Relaxed structures from a DFT study of interstitial Ti in Si (Fd-3m)

They can include metastable forms and reference structures, such as a clean host or a free molecule. Learned potentials proposed many of the starting structures, and made any amorphous part.

A periodic cell (Si216Ti, net moment 2 μB), relaxed in HSE06:
217
Lattice="16.3327 0 0 0 0 16.3327 0 -16.3327 0" pbc="T T T"
Si 0.678 -15.652 0.677
Si 6.124 -15.653 0.682
Si 11.569 -15.653 0.68
Si 3.402 -12.93 0.679
Si 8.847 -12.929 0.682
Si 14.291 -12.931 0.68
Si 0.68 -10.209 0.68
Si 6.123 -10.208 0.68
Si 11.569 -10.211 0.677
Si 3.402 -7.486 0.68
Si 8.847 -7.488 0.682
Si 14.291 -7.487 0.679
Si 0.68 -4.766 0.68
Si 6.125 -4.764 0.679
Si 11.569 -4.765 0.682
Si 3.401 -2.042 0.682
Si 8.846 -2.042 0.681
Si 14.292 -2.042 0.682
Si 4.763 -14.292 2.04
Si 10.209 -14.291 2.041
Si 15.652 -14.292 2.04
Si 2.041 -11.57 2.041
Si 7.486 -11.566 2.04
Si 12.93 -11.57 2.04
Si 10.207 -8.852 2.036
Si 4.763 -8.847 2.041
Si 15.652 -8.847 2.041
Si 2.042 -6.125 2.041
Si 7.484 -6.126 2.04
Si 12.93 -6.126 2.04
Si 4.763 -3.404 2.04
Si 10.208 -3.402 2.042
Si 15.656 -3.402 2.04
Si 2.037 -0.682 2.036
Si 7.487 -0.681 2.042
Si 12.93 -0.68 2.041
Si 3.395 -15.652 3.394
Si 8.851 -15.656 3.401
Si 14.292 -15.652 3.401
Si 0.68 -12.93 3.401
Si 6.124 -12.926 3.397
Si 11.569 -12.929 3.401
Si 3.402 -10.208 3.402
Si 8.847 -10.206 3.4
Si 14.291 -10.209 3.401
Si 0.681 -7.486 3.402
Si 6.124 -7.487 3.402
Si 11.57 -7.494 3.394
Si 3.402 -4.765 3.402
Si 8.843 -4.762 3.398
Si 14.296 -4.765 3.397
Si 0.683 -2.042 3.4
Si 6.127 -2.046 3.398
Si 11.566 -2.037 3.401
Si 10.195 -6.141 4.747
Si 4.748 -0.693 4.747
Si 2.041 -14.292 4.763
Si 7.498 -14.28 4.751
Si 12.932 -14.29 4.761
Si 4.764 -11.569 4.763
Si 10.209 -11.564 4.759
Si 15.652 -11.569 4.763
Si 2.041 -8.847 4.763
Si 7.484 -8.848 4.762
Si 12.93 -8.848 4.763
Si 4.762 -6.127 4.762
Si 15.653 -6.125 4.763
Si 2.041 -3.404 4.762
Si 7.48 -3.409 4.764
Si 12.942 -3.391 4.751
Si 10.21 -0.679 4.771
Si 15.657 -0.68 4.759
Si 0.683 -15.653 6.123
Si 6.08 -15.611 6.08
Si 11.574 -15.647 6.121
Si 3.398 -12.926 6.123
Si 8.852 -12.925 6.123
Si 14.292 -12.93 6.124
Si 0.68 -10.208 6.123
Si 6.125 -10.209 6.124
Si 11.569 -10.206 6.123
Si 3.402 -7.487 6.123
Si 8.843 -7.49 6.126
Si 14.296 -7.491 6.123
Si 0.68 -4.764 6.124
Si 6.123 -4.766 6.122
Si 11.61 -4.808 6.08
Si 3.398 -2.046 6.126
Si 8.839 -2.05 6.112
Si 14.297 -2.037 6.123
Si 10.292 -3.455 7.434
Si 7.434 -0.597 7.434
Si 4.752 -14.28 7.497
Si 10.22 -14.282 7.474
Si 15.657 -14.288 7.484
Si 2.04 -11.566 7.486
Si 7.486 -11.57 7.486
Si 12.933 -11.564 7.484
Si 4.763 -8.848 7.484
Si 10.208 -8.847 7.486
Si 15.656 -8.849 7.486
Si 2.041 -6.126 7.484
Si 7.48 -6.124 7.479
Si 12.942 -6.137 7.497
Si 4.765 -3.409 7.479
Si 15.651 -3.402 7.486
Si 2.042 -0.681 7.486
Si 12.939 -0.669 7.474
Si 14.298 -15.65 8.841
Si 8.833 -15.586 8.833
Si 0.683 -12.929 8.846
Si 11.571 -12.924 8.841
Si 3.401 -10.206 8.846
Si 8.846 -10.207 8.846
Si 14.292 -10.206 8.846
Si 0.683 -7.488 8.846
Si 6.127 -7.49 8.842
Si 3.398 -4.762 8.842
Si 8.839 -4.776 8.838
Si 11.635 -2.056 8.833
Si 0.681 -2.042 8.846
Si 6.113 -2.05 8.838
Si 3.401 -15.656 8.851
Si 6.123 -12.925 8.851
Si 11.566 -7.488 8.851
Si 14.297 -4.765 8.851
Ti 8.856 -2.033 8.856
Si 2.042 -14.291 10.208
Si 7.474 -14.282 10.219
Si 12.938 -14.283 10.194
Si 4.76 -11.564 10.208
Si 10.207 -11.569 10.207
Si 15.652 -11.57 10.206
Si 2.037 -8.852 10.206
Si 7.487 -8.847 10.207
Si 12.93 -8.847 10.208
Si 4.748 -6.141 10.195
Si 10.21 -6.117 10.21
Si 15.657 -6.129 10.208
Si 2.042 -3.402 10.207
Si 12.939 -3.415 10.219
Si 4.771 -0.678 10.21
Si 15.653 -0.682 10.207
Si 7.434 -3.455 10.291
Si 10.255 -0.634 10.254
Si 0.68 -15.653 11.568
Si 6.122 -15.647 11.574
Si 11.6 -15.622 11.6
Si 3.402 -12.929 11.569
Si 8.842 -12.924 11.571
Si 14.293 -12.929 11.569
Si 0.678 -10.211 11.569
Si 6.124 -10.206 11.568
Si 11.569 -10.209 11.568
Si 3.395 -7.494 11.569
Si 8.851 -7.488 11.565
Si 14.292 -7.487 11.569
Si 0.683 -4.765 11.568
Si 6.08 -4.808 11.61
Si 11.574 -4.767 11.574
Si 8.833 -2.055 11.635
Si 3.401 -2.037 11.565
Si 14.298 -2.047 11.571
Si 4.761 -14.29 12.931
Si 10.194 -14.283 12.938
Si 15.652 -14.292 12.929
Si 2.041 -11.57 12.929
Si 7.484 -11.564 12.933
Si 12.929 -11.569 12.929
Si 4.763 -8.848 12.929
Si 10.209 -8.847 12.93
Si 15.652 -8.848 12.929
Si 2.041 -6.126 12.929
Si 7.498 -6.137 12.941
Si 12.932 -6.127 12.931
Si 4.752 -3.391 12.941
Si 10.22 -3.415 12.939
Si 15.657 -3.405 12.933
Si 2.042 -0.68 12.93
Si 7.474 -0.669 12.939
Si 12.938 -0.695 12.938
Si 3.402 -15.652 14.292
Si 8.842 -15.65 14.297
Si 14.293 -15.652 14.292
Si 0.68 -12.931 14.29
Si 6.125 -12.93 14.291
Si 11.569 -12.929 14.292
Si 3.402 -10.209 14.291
Si 8.847 -10.206 14.292
Si 14.291 -10.209 14.29
Si 0.68 -7.487 14.291
Si 6.124 -7.491 14.295
Si 11.569 -7.487 14.292
Si 3.398 -4.765 14.295
Si 8.852 -4.765 14.296
Si 14.292 -4.764 14.291
Si 0.683 -2.042 14.292
Si 6.123 -2.037 14.296
Si 11.571 -2.047 14.297
Si 2.041 -14.292 15.651
Si 7.484 -14.288 15.657
Si 12.929 -14.292 15.652
Si 4.763 -11.569 15.652
Si 10.206 -11.57 15.651
Si 15.652 -11.57 15.651
Si 2.041 -8.847 15.651
Si 7.486 -8.849 15.655
Si 12.93 -8.848 15.651
Si 4.764 -6.125 15.652
Si 10.209 -6.129 15.657
Si 15.652 -6.126 15.652
Si 2.04 -3.402 15.655
Si 7.486 -3.402 15.651
Si 12.933 -3.405 15.657
Si 4.76 -0.68 15.657
Si 10.207 -0.682 15.652
Si 15.652 -0.683 15.651
